Relaxed point defects in Mn2SiGe (P21)

Each is one defect in a periodic cell, named by the atoms that it adds and removes. Nearby atoms may have rearranged, and its site needn't be the most stable one. Unless it was free, the lattice is the bulk crystal's, which may come from another functional.

One Mn vacancy (Ge16Mn31Si16, net moment 65.8 μB), relaxed in r2SCAN:
63
Lattice="-0.084 0 9.3209 9.2694 0 4.609 0.042 9.3105 -4.6604" pbc="T T T"
Mn 1.698 8.703 -2.87
Si 0.76 6.266 -2.762
Si 3.926 8.591 -1.925
Mn 0.632 5.304 -0.561
Ge 6.258 7.706 -0.488
Ge 1.524 7.832 -0.521
Ge 1.59 3.025 -0.445
Ge 3.025 5.396 0.427
Mn 4.015 2.983 0.518
Mn 4.026 7.628 0.5
Mn 8.68 7.654 0.524
Mn 1.632 4.007 1.826
Mn 6.307 4.014 1.789
Mn 1.655 8.671 1.821
Mn 6.34 8.664 1.812
Si 0.708 6.245 1.898
Si 5.364 6.252 1.873
Si 0.632 1.5 2.004
Si 3.914 3.93 2.72
Si 8.562 3.926 2.708
Si 3.935 8.562 2.722
Mn 2.966 1.698 2.801
Mn 2.969 6.352 2.812
Mn 7.649 6.382 2.787
Si 8.676 8.697 2.798
Mn 5.24 0.644 4.077
Mn 0.575 5.308 4.108
Mn 5.245 5.301 4.084
Ge 1.525 3.004 4.205
Ge 6.211 3.045 4.174
Ge 1.547 7.696 4.207
Ge 6.234 7.695 4.2
Ge 3.01 0.711 5.082
Ge 7.656 0.732 5.073
Ge 3.01 5.363 5.083
Ge 7.679 5.374 5.062
Mn 3.976 2.968 5.17
Mn 8.652 2.966 5.181
Mn 3.978 7.625 5.183
Mn 8.683 7.601 5.165
Mn 6.276 8.698 6.443
Si 5.321 1.576 6.527
Mn 1.596 4.008 6.469
Mn 6.264 4.011 6.454
Si 5.306 6.25 6.542
Si 0.642 1.612 6.617
Si 8.54 8.588 7.333
Si 3.864 3.913 7.391
Si 8.533 3.882 7.389
Mn 7.58 6.349 7.437
Mn 2.918 1.674 7.467
Mn 7.559 1.693 7.476
Mn 2.917 6.364 7.487
Mn 5.188 5.293 8.747
Mn 0.526 0.638 8.791
Mn 5.207 0.638 8.756
Ge 6.167 3.032 8.848
Ge 7.819 0.648 9.649
Ge 2.969 0.719 9.742
Ge 7.621 5.383 9.724
Mn 8.588 2.972 9.827
Si 5.285 1.592 11.17
Mn 7.531 1.678 12.103

One Ge vacancy (Ge15Mn32Si16, net moment 71.7 μB), relaxed in r2SCAN:
63
Lattice="-0.084 0 9.3209 9.2694 0 4.609 0.042 9.3105 -4.6604" pbc="T T T"
Si 0.747 6.232 -2.755
Mn 1.681 8.67 -2.834
Si 3.954 8.649 -2.007
Mn 0.65 5.268 -0.539
Ge 1.605 7.707 -0.452
Ge 6.239 7.708 -0.493
Ge 1.627 2.954 -0.393
Ge 3.066 5.395 0.44
Mn 3.997 2.984 0.517
Mn 8.688 7.621 0.489
Mn 4.02 7.668 0.539
Mn 1.649 4.032 1.824
Mn 6.3 4.016 1.788
Mn 1.643 8.686 1.813
Mn 6.29 8.677 1.801
Si 5.281 1.548 1.862
Si 0.735 1.587 1.856
Si 5.348 6.247 1.874
Si 0.711 6.275 1.915
Si 3.912 3.922 2.73
Si 8.572 3.902 2.71
Si 8.553 8.584 2.703
Mn 2.965 1.672 2.78
Mn 2.964 6.345 2.827
Mn 7.622 6.35 2.785
Si 3.877 8.593 2.796
Mn 0.577 0.652 4.099
Mn 5.233 0.653 4.1
Mn 0.61 5.336 4.124
Mn 5.243 5.299 4.082
Ge 1.559 3.043 4.203
Ge 6.201 3.045 4.172
Ge 6.209 7.699 4.176
Ge 1.629 7.805 4.217
Ge 3.003 0.732 5.076
Ge 7.647 0.722 5.066
Ge 3.026 5.361 5.094
Ge 7.676 5.376 5.062
Mn 8.652 7.629 5.148
Mn 3.998 2.974 5.181
Mn 8.627 2.983 5.154
Mn 3.962 7.644 5.166
Mn 6.268 8.67 6.441
Mn 1.615 4 6.491
Mn 6.264 4.021 6.455
Si 5.316 6.255 6.536
Si 0.65 1.593 6.572
Si 5.308 1.593 6.556
Mn 7.596 1.702 7.442
Si 3.875 3.912 7.391
Si 8.543 3.931 7.364
Si 8.531 8.57 7.363
Mn 2.922 1.654 7.476
Mn 2.937 6.351 7.485
Mn 7.581 6.353 7.45
Mn 5.196 5.309 8.732
Mn 0.522 0.661 8.803
Mn 5.192 0.657 8.808
Ge 6.17 3.052 8.843
Ge 7.651 0.718 9.728
Ge 7.625 5.374 9.72
Mn 8.608 2.98 9.812
Mn 7.5 1.68 12.101

One Si vacancy (Ge16Mn32Si15, net moment 71.7 μB), relaxed in r2SCAN:
63
Lattice="-0.084 0 9.3209 9.2694 0 4.609 0.042 9.3105 -4.6604" pbc="T T T"
Mn 1.689 8.659 -2.852
Si 0.75 6.239 -2.763
Si 3.95 8.536 -1.915
Ge 1.586 3.05 -0.454
Mn 0.64 5.307 -0.531
Ge 1.611 7.696 -0.453
Ge 6.242 7.688 -0.474
Ge 3.1 5.349 0.523
Mn 4.029 7.633 0.536
Mn 8.682 7.632 0.497
Mn 1.584 4.023 1.824
Mn 6.335 4.008 1.802
Mn 1.642 8.683 1.824
Mn 6.295 8.66 1.797
Si 0.68 1.581 1.903
Si 5.355 1.646 1.901
Si 5.33 6.2 1.883
Si 0.697 6.268 1.905
Si 8.603 3.923 2.693
Si 3.915 8.617 2.728
Si 8.578 8.578 2.704
Mn 2.984 1.641 2.812
Mn 2.989 6.393 2.809
Mn 7.626 6.354 2.795
Mn 0.597 0.647 4.111
Mn 5.227 0.634 4.08
Ge 6.105 3.052 4.104
Mn 0.577 5.307 4.095
Mn 5.281 5.341 4.128
Ge 1.625 3.073 4.176
Ge 1.553 7.701 4.211
Ge 6.217 7.731 4.179
Ge 3.028 5.321 5.012
Ge 3.018 0.716 5.102
Ge 7.637 0.719 5.053
Mn 8.597 2.967 5.131
Ge 7.695 5.369 5.071
Mn 3.972 2.981 5.22
Mn 3.985 7.627 5.189
Mn 8.644 7.638 5.151
Mn 6.262 4.016 6.441
Si 5.319 1.593 6.541
Mn 1.616 4.017 6.477
Mn 6.252 8.696 6.461
Si 0.672 1.603 6.557
Si 5.299 6.244 6.561
Mn 7.574 1.686 7.447
Si 3.874 3.925 7.394
Si 8.495 3.916 7.369
Mn 7.57 6.351 7.448
Si 8.527 8.577 7.365
Mn 2.909 1.697 7.48
Mn 2.922 6.3 7.49
Mn 0.538 0.651 8.781
Mn 5.203 0.664 8.759
Ge 6.182 3.048 8.834
Mn 5.2 5.294 8.758
Ge 2.98 0.716 9.748
Ge 7.642 0.732 9.732
Ge 7.635 5.378 9.722
Mn 3.949 2.995 9.804
Mn 8.641 2.983 9.792
Mn 7.554 1.699 12.115
